Computed properties of AgAu2TeSe3Br (Cm)

This crystal was modelled from Ag3TeSe3Br (R3m; itself a constructed crystal) by replacing 66.7% of the Ag by Au in an ordered pattern.

Method
Our DFT code relaxed the cell in r2SCAN, with our DFT code's soft PAW datasets, plane waves to 500 eV, Gaussian smearing of 0.02 eV. That geometry also served for SCAN (VASP). A copy was also relaxed with the hybrid HSE06 (our DFT code) and PBEsol (our DFT code).

Computing times, on virtual CPUs of a shared AMD EPYC server
Method | k-points | One run
r2SCAN (our DFT code) | 4×4×4 | 96 s on 1 CPU
r2SCAN (VASP) | 4×4×4 | not given
PBEsol (our DFT code) | 4×4×4 | 53 s on 1 CPU
SCAN (VASP) | 4×4×4 | not given
TASK (VASP) | 4×4×4 | not given
HSE06 (our DFT code) | 4×4×4 | 2.9 min on 2 CPUs
HISS (our DFT code) | 3×3×3 | 1.8 min on 1 CPU
One run is the wall time to compute the 8-atom cell from scratch, at fixed geometry with those k-points, plus any analysis of its bands, orbitals and charges, which differs between methods.

Spin-orbit coupling is left out of the properties listed below, though the crystal holds Te. The formation energy's elemental references include the Br2 molecule.

Structure
The crystal is monoclinic (Cm). Its primitive cell in extended XYZ format, in Å:
8
Lattice="4.1477 2.5479 4.0508 -4.1477 2.5479 4.0508 0 -4.3919 3.6287" pbc="T T T"
Se 1.912 -0.432 8.904
Se 0 2.727 8.926
Se -1.912 -0.432 8.904
Br 0 0.247 3.602
Au -2.216 1.685 4.42
Au 2.216 1.685 4.42
Ag 0 -3.007 3.406
Te 0 0.533 7.509

Te has 3 Se at 2.56 to 2.61 Å.

Stability
At 0 K, PBEsol finds a vibration that is very soft or unstable. Its r2SCAN energy of mixing from Ag3TeSe3Br and Au3TeSe3Br in the R3m structure is −5 meV/atom.

Properties
Property | r2SCAN | HSE06 | PBEsol | SCAN
Band gap (eV) | 1.01 | 1.73 | 0.56 | 0.92
Formation energy (eV/atom) | −0.072 | −0.090 | −0.005 | n/a
Volume per atom (Å³) | 28.04 | 29.80 | 26.10 | n/a
Harmonic-mean electron mass (m_e) | n/a | n/a | 0.245 | n/a
Harmonic-mean hole mass (m_e) | 0.74 | n/a | 0.31 | 0.73

In r2SCAN the gap is indirect; the valence edge is mainly Se p and Au d.